Relaxed structures: amorphous As34Se66

A learned potential made each cell by melting and quenching, and DFT then relaxed it at 0 K.

A cell of the glass, with its volume free (As34Se66), relaxed in r2SCAN+rVV10:
100
Lattice="14.346 0 0 0 14.346 0 0 0 14.346" pbc="T T T"
Se 1.722 11.336 0.129
Se 11.376 13.651 0.056
As 9.578 0.926 0.248
Se 4.426 8.831 0.641
Se 13.454 7.639 0.792
Se 2.03 2.942 1.521
Se 7.44 3.933 1.544
Se 14.203 0.528 1.618
As 6.608 8.42 1.644
Se 10.582 2.568 1.743
Se 1.855 6.581 1.846
Se 8.247 0.12 2.105
Se 7.287 10.551 2.429
Se 5.28 4.085 2.455
Se 13.176 4.412 2.63
Se 10.762 9.267 2.605
Se 4.584 13.201 2.664
Se 0.12 10.095 2.885
As 1.75 0.997 3.01
As 8.561 2.362 3.049
Se 13.015 13.437 3.03
As 1.179 4.557 3.107
As 12.901 8.257 3.104
As 3.069 11.404 3.232
Se 10.287 5.307 4.131
As 5.872 5.654 4.202
Se 9.993 12.342 4.422
Se 4.263 9.676 4.457
Se 5.77 14.039 4.522
As 12.638 0.832 4.691
As 6.451 10.603 4.705
As 12.335 4.19 4.907
Se 10.717 10.09 4.86
Se 0.508 1.803 4.973
Se 1.906 12.499 5.033
Se 3.662 6.297 5.066
As 14.302 10.994 5.114
Se 13.701 6.059 5.551
Se 7.227 8.546 5.704
Se 6.493 4.109 5.935
Se 4.266 0.773 5.965
Se 9.559 0.996 6.155
Se 0.848 9.019 6.233
Se 2.958 4.43 6.313
As 9.369 5.978 6.285
As 10.445 13.146 6.647
Se 12.782 13.745 6.631
Se 10.908 7.733 7.01
Se 10.538 4.349 7.635
As 4.907 4.992 7.604
Se 7.906 9.787 7.576
Se 7 13.254 7.672
Se 14.001 5.718 7.829
Se 3.858 11.664 7.799
As 7.928 1.094 7.916
As 4.719 13.946 8.066
As 0.467 2.632 8.228
Se 1.605 0.466 8.41
As 0.765 10.011 8.435
As 11.732 6.253 8.666
Se 12.614 1.934 9.011
Se 4.887 3.16 9.138
As 6.176 9.152 9.124
Se 2.209 8.244 9.2
Se 7.434 6.06 9.296
Se 13.095 9.069 9.506
Se 11.665 10.916 9.491
Se 9.415 0.517 9.746
Se 4.852 11.101 9.875
As 7.114 3.706 9.995
Se 0.961 3.612 10.388
As 12.872 3.763 10.581
Se 7.997 9.393 10.705
As 1.192 0.33 10.76
Se 1.293 12.252 10.83
Se 3.452 0.891 11.433
Se 7.846 1.076 11.399
Se 4.493 7.363 11.516
As 2.538 8.796 11.543
Se 10.033 5.81 11.623
As 7.663 6.397 11.687
As 11.199 11.194 11.919
As 6.395 13.545 12.023
Se 11.55 13.59 12.031
Se 6.61 4.238 12.272
Se 1.001 7.088 12.405
As 6.728 10.115 12.646
Se 12.401 2.717 12.702
Se 13.239 10.445 12.946
As 0.185 12.452 12.932
Se 7.987 12.132 13.143
Se 12.803 4.809 13.686
Se 3.763 12.216 13.749
As 3.412 0.286 13.755
As 4.581 6.722 13.819
Se 5.772 0.653 13.892
As 2.253 5.755 13.95
As 10.549 5.772 13.957
Se 8.057 8.695 14.043
Se 11.373 8.082 14.086

A cell of the glass, with its volume free (As34Se66), relaxed in r2SCAN+rVV10:
100
Lattice="14.3803 0 0 0 14.3803 0 0 0 14.3803" pbc="T T T"
As 4.075 7.866 0.03
Se 9.298 5.435 0.072
Se 5.64 2.629 0.278
Se 2.058 6.86 0.953
Se 13.597 3.436 1.08
Se 7.382 5.425 1.442
Se 5.708 11.993 1.423
As 13.378 9.784 1.56
As 4.911 0.781 1.655
As 2.852 4.72 1.828
Se 9.348 13.332 1.795
As 1.473 0.578 2.185
Se 12.889 12.03 2.369
Se 8.616 1.023 2.646
As 6.711 10.145 2.647
Se 2.262 12.721 2.561
As 12.586 1.901 2.652
Se 3.354 1.817 3.188
Se 11.123 5.301 3.239
Se 4.389 5.901 3.234
Se 0.817 9.553 3.24
Se 7.982 4.205 3.345
Se 0.967 4.518 3.406
Se 6.451 0.809 3.526
Se 8.652 7.796 3.719
Se 12.462 7.199 3.75
As 0.387 11.849 3.87
Se 14.326 0.847 4.033
Se 4.909 9.408 3.986
As 10.71 8.938 4.077
Se 7.891 11.648 4.235
Se 12.006 3.473 4.428
As 5.145 4.277 4.852
As 8.544 5.833 5.129
Se 1.685 5.705 5.286
As 5.094 10.821 6.007
Se 6.313 5.999 6.092
As 12.967 9.867 6.196
Se 3.162 4.243 6.347
Se 7.474 10.57 6.252
Se 10.601 9.394 6.468
Se 3.234 0.372 6.654
Se 2.376 8.826 6.686
As 5.646 14.334 6.785
Se 12.021 14.245 6.876
Se 13.78 7.728 6.961
Se 6.367 2.237 7.157
Se 10.605 4.567 7.179
As 14.297 0.441 7.453
Se 14.155 2.883 7.452
Se 2.484 12.72 7.546
Se 4.53 9.146 7.624
Se 8.998 13.743 7.992
Se 13.767 10.939 8.208
Se 7.816 8.031 8.385
As 0.795 8.954 8.524
As 12.196 3.52 8.61
As 10.837 6.579 8.683
Se 5.627 13.389 9.002
As 11.133 13.976 9.064
As 7.543 2.34 9.25
Se 3.126 6.232 9.689
Se 12.787 5.523 9.818
As 8.431 10.004 9.834
As 2.198 13.577 9.796
Se 14.241 14.335 9.784
Se 10.751 9.933 9.921
As 7.631 14.299 9.889
Se 11.223 1.906 10.068
Se 2.426 2.667 10.254
As 7.487 6.766 10.398
Se 9.686 5.788 10.639
Se 2.102 11.35 10.69
Se 6.096 3.225 10.936
Se 13.267 8.161 10.927
As 4.658 7.556 11
As 4.334 1.584 11.234
As 2.732 4.702 11.527
Se 7.757 8.721 11.816
Se 0.393 4.738 12.099
As 11.255 8.402 12.263
Se 3.103 8.819 12.413
As 13.719 10.992 12.422
Se 5.037 12.919 12.476
Se 10.192 0.158 12.831
As 0.133 7.058 12.87
Se 5.241 6.24 12.992
As 2.837 11.983 12.955
Se 1.584 14.071 13.046
Se 8.339 11.577 13.136
Se 13.68 13.341 13.108
Se 9.127 3.483 13.161
Se 3.646 2.343 13.468
Se 12.847 2.282 13.521
Se 11.589 10.574 13.489
As 6.026 11.026 13.629
Se 12.457 6.805 14.007
As 8.235 13.777 14.083
As 10.606 1.983 14.344
Se 0.714 10.144 14.259

A cell of the glass, with its volume free (As34Se66), relaxed in r2SCAN+rVV10:
100
Lattice="14.4556 0 0 0 14.4556 0 0 0 14.4556" pbc="T T T"
Se 10.896 10.007 0.242
Se 5.277 0.013 0.831
Se 7.285 8.925 0.764
As 12.023 7.976 1.012
As 8.802 6.061 1.152
As 1.226 0.458 1.304
Se 0.106 2.619 1.265
Se 9.621 3.798 1.287
Se 2.793 12.122 1.285
Se 13.678 13.464 1.307
As 3.601 5.917 1.495
Se 8.432 12.255 1.649
As 9.224 9.963 1.914
Se 3.748 3.573 1.973
Se 1.245 5.985 2.094
As 5.846 10.21 2.228
Se 10.426 7.148 2.627
As 4.395 13.26 2.762
As 1.517 3.732 2.948
Se 7.216 5.596 2.919
Se 4.185 8.634 3.022
Se 10.055 0.785 3.267
As 7.929 1.979 3.504
Se 2.983 0.505 3.82
Se 12.587 3.638 4.032
Se 14.374 11.183 4.083
As 12.463 12.641 4.118
Se 7.235 10.071 4.258
Se 13.786 0.216 4.367
Se 6.873 0.008 4.454
As 9.037 5.1 4.514
Se 3.53 10.314 4.53
As 9.089 13.477 4.644
As 13.401 6.952 4.821
As 12.314 1.713 5.542
Se 2.569 6.474 5.487
Se 8.146 3.121 5.612
As 6.291 7.171 5.581
Se 11.954 8.688 5.604
Se 12.016 5.159 5.762
As 5.554 10.717 5.863
Se 3.932 0.159 5.973
Se 8.611 6.782 6.178
As 13.656 10.329 6.255
Se 0.669 7.556 6.392
Se 11.991 12.063 6.44
Se 5.45 5.081 6.576
Se 9.593 14.378 6.847
Se 14.148 1.982 7.042
As 1.977 13.7 7.053
Se 5.805 8.809 7.33
Se 2.933 11.498 7.617
As 3.488 5.923 7.665
Se 2.25 3.838 7.797
Se 8.675 12.44 7.806
As 6.408 13.29 8.11
As 13.452 3.896 8.349
Se 11.073 3.33 8.584
As 3.863 2.231 8.668
Se 2.328 0.423 9.139
Se 7.381 6.629 9.324
As 10.008 8.451 9.299
Se 14.452 12.017 9.293
Se 6.824 0.839 9.352
Se 11.559 10.352 9.467
Se 11.809 6.879 9.592
Se 12.011 14.417 9.605
As 13.351 8.771 9.71
As 2.268 11.429 9.937
Se 5.775 11.808 9.89
Se 2.18 8.99 10.048
As 7.1 4.436 10.306
Se 4.716 4.872 10.501
As 11.766 2.196 10.615
Se 14.017 3.006 10.574
As 13.907 13.802 10.908
Se 4.277 8.591 11.026
Se 3.913 2.741 11.052
Se 9.166 8.929 11.526
Se 7.413 12.317 11.535
As 7.261 7.471 11.593
As 6.646 0.163 11.689
Se 8.748 1.299 12.035
Se 13.421 9.342 12.073
Se 7.989 5.271 12.384
Se 12.474 12.683 12.44
Se 2.892 13.776 12.409
Se 0.314 7.725 13.123
As 4.096 8.22 13.44
Se 1.77 1.101 13.52
Se 3.624 5.856 13.541
Se 11.437 6.695 13.521
As 10.904 3.606 13.705
Se 14.074 11.962 14.008
As 4.35 12.679 13.959
Se 9.349 12.874 14.019
Se 12.896 4.905 14.119
Se 1.96 9.104 14.094
Se 11.536 1.351 14.256
As 9.161 0.815 14.382

A cell of the glass, with its volume free (As34Se66), relaxed in r2SCAN+rVV10:
100
Lattice="14.2764 0 0 0 14.2764 0 0 0 14.2764" pbc="T T T"
Se 11.704 7.251 0.061
Se 3.196 8.717 0.271
Se 4.17 0.149 0.414
As 11.86 0.129 0.633
Se 5.607 5.976 0.582
As 7.768 13.501 0.647
As 2.023 4.947 0.807
As 5.078 3.628 0.986
Se 6.664 9.933 0.982
Se 1.997 0.608 1.222
As 11.18 3.837 1.173
As 11.043 9.192 1.324
Se 10.258 1.652 1.683
As 3.608 6.749 1.655
Se 0.071 5.86 1.934
Se 2.881 10.351 1.882
Se 13.219 9.847 2.089
Se 9.507 12.526 2.077
As 5.145 11.329 2.212
Se 6.74 2.736 2.458
Se 13.444 14.156 2.471
Se 10.717 5.134 3.122
As 2.191 0.989 3.633
Se 7.073 7.204 3.761
Se 4.157 13.904 3.794
Se 3.265 3.168 4.001
Se 8.222 12.808 4.019
As 8.46 4.736 4.129
As 1.973 7.735 4.054
Se 0.686 5.666 4.185
As 12.8 8.627 4.155
As 7.873 10.39 4.195
As 12.055 0.437 4.33
As 5.088 6.079 4.266
Se 5.451 10.382 4.4
As 5.483 2.426 4.572
Se 11.241 10.346 4.821
Se 12.885 2.647 5.113
Se 0.588 9.421 5.192
Se 9.022 2.467 5.281
Se 13.437 13.197 5.555
Se 5.99 4.458 5.835
Se 3.624 7.353 5.768
Se 9.37 5.954 6.004
As 4.654 13.494 6.149
Se 0.343 2.067 6.578
Se 8.036 10.198 6.572
As 10.235 3.805 6.799
Se 2.563 12.554 6.769
As 10.377 9.534 6.936
As 10.321 13.143 6.991
Se 13.062 6.845 7.184
Se 4.752 1.283 7.458
As 13.754 0.044 7.668
Se 8.11 13.542 7.92
Se 11.457 0.696 8.128
As 2.735 3.944 8.191
Se 0.032 8.68 8.263
Se 11.071 11.321 8.402
Se 8.648 3.499 8.656
Se 2.737 1.582 8.818
Se 11.417 6.398 8.758
Se 4.877 10.873 8.914
Se 4.768 6.722 9.083
As 3.122 12.526 9.139
As 7.203 6.554 9.192
Se 7.897 8.909 9.4
Se 0.986 5.004 9.474
Se 1.006 11.421 9.51
As 12.181 4.207 9.646
Se 4.522 4.473 9.741
As 8.746 0.534 9.841
Se 0.002 1.508 10.31
Se 6.609 1.652 10.282
Se 13.991 8.098 10.509
Se 10.003 3.747 10.597
Se 3.012 8.509 11.015
Se 12.008 9.234 11.128
As 4.902 10.062 11.189
Se 8.677 12.916 11.318
Se 5.312 0.01 11.361
Se 12.273 12.957 11.449
Se 7.201 5.975 11.501
As 1.546 10.33 11.614
As 0.832 4.026 11.711
Se 8.501 9.218 11.653
As 9.388 6.97 11.759
Se 12.838 4.845 11.861
As 14.19 0.02 12.149
Se 3.483 11.679 12.287
As 12.744 10.952 12.688
As 4.177 1.612 12.779
Se 1.593 6.051 13.033
Se 9.123 0.122 13.133
Se 6.166 2.936 13.226
Se 13.031 1.682 13.517
Se 6.938 11.605 13.615
Se 10.629 10.828 13.874
Se 9.31 4.339 14.013
As 9.35 6.741 14.226

A cell of the glass, with its volume free (As34Se66), relaxed in r2SCAN+rVV10:
100
Lattice="14.3947 0 0 0 14.3947 0 0 0 14.3947" pbc="T T T"
As 6.987 9.22 0.004
Se 9.052 3.549 0.125
Se 13.915 6.086 0.061
Se 6.619 11.623 0.116
Se 4.08 2.693 0.29
Se 14.189 12.749 0.893
Se 10.363 12.765 0.88
As 10.592 1.954 1.089
As 12.267 11.351 1.311
Se 12.208 3.563 1.886
As 4.204 7.708 1.852
Se 2.764 14.341 1.982
As 14.008 1.904 2.103
Se 6.369 1.374 2.412
As 3.996 1.954 2.593
Se 10.205 7.025 2.602
As 0.588 9.503 2.611
Se 3.007 9.687 2.615
Se 3.473 5.571 2.695
Se 8.063 10.523 2.813
Se 0.3 7.22 3.32
Se 12.895 0.215 3.439
Se 7.123 5.619 3.358
As 9.838 9.109 3.793
Se 8.907 14.115 3.944
Se 0.728 2.946 3.976
As 8.635 3.783 3.961
As 5.121 4.635 4.195
Se 6.111 10.32 4.162
As 11.631 6.041 4.304
As 6.783 0.611 4.643
As 11.553 1.851 4.597
Se 0.249 10.749 4.748
As 2.375 11.911 5.008
Se 13.311 3.367 5.433
Se 11.072 11.746 5.442
As 1.317 7.591 5.482
Se 8.579 8.259 5.636
Se 7.428 2.699 5.748
Se 9.977 4.841 5.672
Se 11.968 7.925 5.882
As 4.554 6.297 5.956
Se 3.674 10.105 5.989
Se 2.279 5.458 6.142
As 7.603 10.398 6.081
As 9.549 13.453 6.172
Se 3.592 1.95 6.367
Se 11.236 0.722 6.716
Se 13.844 6.904 6.841
As 1.467 0.834 6.893
As 12.822 12.438 7.063
Se 1.988 12.875 7.187
Se 5.517 5.104 7.805
Se 6.369 9.333 7.864
Se 13.426 10.246 7.933
As 4.613 10.999 8.022
Se 5.633 14.356 8.009
Se 14.369 4.008 8.468
Se 11.079 6.403 8.627
Se 2.931 7.717 8.636
As 4.253 1.835 8.692
Se 9.759 9.994 8.99
Se 10.972 2.836 9.131
Se 11.532 12.9 9.077
Se 1.991 1.029 9.251
Se 13.251 2.129 9.306
As 5.037 6.819 9.468
Se 3.349 9.754 9.706
As 9.37 7.76 9.751
As 11.958 10.619 9.807
Se 7.134 13.873 9.772
Se 11.064 4.779 10.415
As 1.072 4.841 10.496
Se 6.656 11.71 10.609
Se 14.039 6.792 10.799
Se 7.747 5.319 11.278
As 2.547 12.909 11.254
Se 7.14 3.04 11.373
Se 4.202 5.596 11.378
Se 0.186 12.428 11.413
Se 10.941 7.665 11.613
Se 1.027 8.386 11.751
Se 14.321 3.364 12.004
Se 6.417 8.569 12.123
As 9.286 2.451 12.353
Se 2.451 0.65 12.483
As 5.594 12.606 12.596
As 6.065 6.241 12.774
Se 8.612 0.156 12.858
Se 3.459 11.487 13.004
As 10.853 13.616 13.078
As 0.384 11.212 13.477
Se 12.001 1.282 13.607
Se 9.83 7.287 13.608
Se 12.571 10.233 13.559
Se 0.955 4.32 13.907
Se 3.188 7.358 14.109
As 0.898 8.052 14.19
Se 9.406 9.494 14.249
As 3.985 0.303 14.267

A cell of the glass, with its volume free (As34Se66), relaxed in r2SCAN+rVV10:
100
Lattice="14.3441 0 0 0 14.3441 0 0 0 14.3441" pbc="T T T"
As 0.567 12.197 0.018
As 9.753 5.931 0.165
As 6.589 4.122 0.31
Se 4.967 0.987 0.645
As 8.544 0.911 0.67
As 12.381 1.592 0.737
Se 11.901 12.152 1.149
Se 2.682 7.203 1.332
Se 12.308 3.938 1.426
Se 1.024 14.159 1.396
Se 8.427 3.185 1.599
As 12.817 9.957 1.598
Se 3.254 10.403 1.675
Se 10.928 8.49 1.793
As 0.398 7.107 2.138
Se 1.278 3.717 2.2
As 9.677 12.063 2.165
Se 6.568 12.048 2.448
As 4.168 12.475 2.373
Se 6.314 7.981 2.647
Se 9.533 0.076 2.734
As 3.769 1.309 2.776
Se 3.605 3.709 2.765
Se 6.777 5.736 3.172
Se 0.543 13.222 3.491
Se 5.939 1.272 3.792
Se 0.609 5.331 3.75
Se 4.502 8.428 4.046
Se 0.661 8.632 4.028
Se 12.952 1.97 4.117
As 13.053 10.044 4.107
As 12.661 13.934 4.269
As 10.621 2.6 4.508
Se 10.119 11.631 4.504
As 6.346 13.289 4.509
Se 8.82 5.484 4.61
As 9.35 9.332 4.596
Se 11.526 8.256 4.782
Se 4.108 12.39 4.789
Se 11.117 4.551 5.728
Se 5.703 4.192 6.063
Se 9.947 1 6.288
As 5.457 8.513 6.269
Se 6.759 10.551 6.431
Se 13.735 13.558 6.417
Se 2.648 1.115 6.465
Se 7.59 5.45 6.728
Se 3.293 9.335 6.865
Se 8.791 9.481 6.947
Se 14.268 3.541 6.99
Se 13.187 6.765 7.172
Se 6.174 2.272 7.404
Se 3.125 13.483 7.711
As 10.805 2.437 8.01
As 11.9 13.221 7.972
As 1.024 1.699 8.133
As 0.087 5.307 8.65
Se 12.433 8.23 8.827
As 7.199 3.771 8.923
Se 13.628 11.976 9.148
Se 2.856 2.86 9.217
Se 3.877 6.358 9.161
As 3.444 8.753 9.178
Se 1.043 8.8 9.284
Se 12.017 0.819 9.399
Se 9.278 6.561 9.509
Se 8.991 2.495 9.707
Se 12.478 4.656 10.007
Se 6.439 8.732 9.959
As 3.496 14.14 10.02
Se 5.925 0.12 10.063
As 6.178 12.017 10.126
Se 9.721 10.151 10.321
Se 3.756 11.738 10.355
As 11.471 6.766 10.54
As 5.497 6.694 10.888
As 8.526 8.209 11.101
Se 1.665 3.429 11.198
As 12.805 12.118 11.389
Se 4.96 3.669 11.727
As 1.154 9.264 11.666
Se 8.681 13.36 11.781
Se 13.211 9.887 12.181
Se 0.416 13.306 12.236
Se 0.502 7.105 12.537
As 9.664 11.239 12.536
As 6.53 12.526 12.503
Se 6.95 2.833 12.605
Se 4.209 7.914 12.606
Se 10.393 4.557 12.653
Se 13.477 2.251 12.989
As 3.065 2.923 13.101
Se 3.396 0.555 13.265
As 12.721 4.505 13.432
As 2.605 6.296 13.427
Se 7.571 10.489 13.441
Se 10.505 1.082 13.641
Se 10.523 8.151 13.793
Se 7.476 6.283 13.891
Se 2.805 11.357 13.911
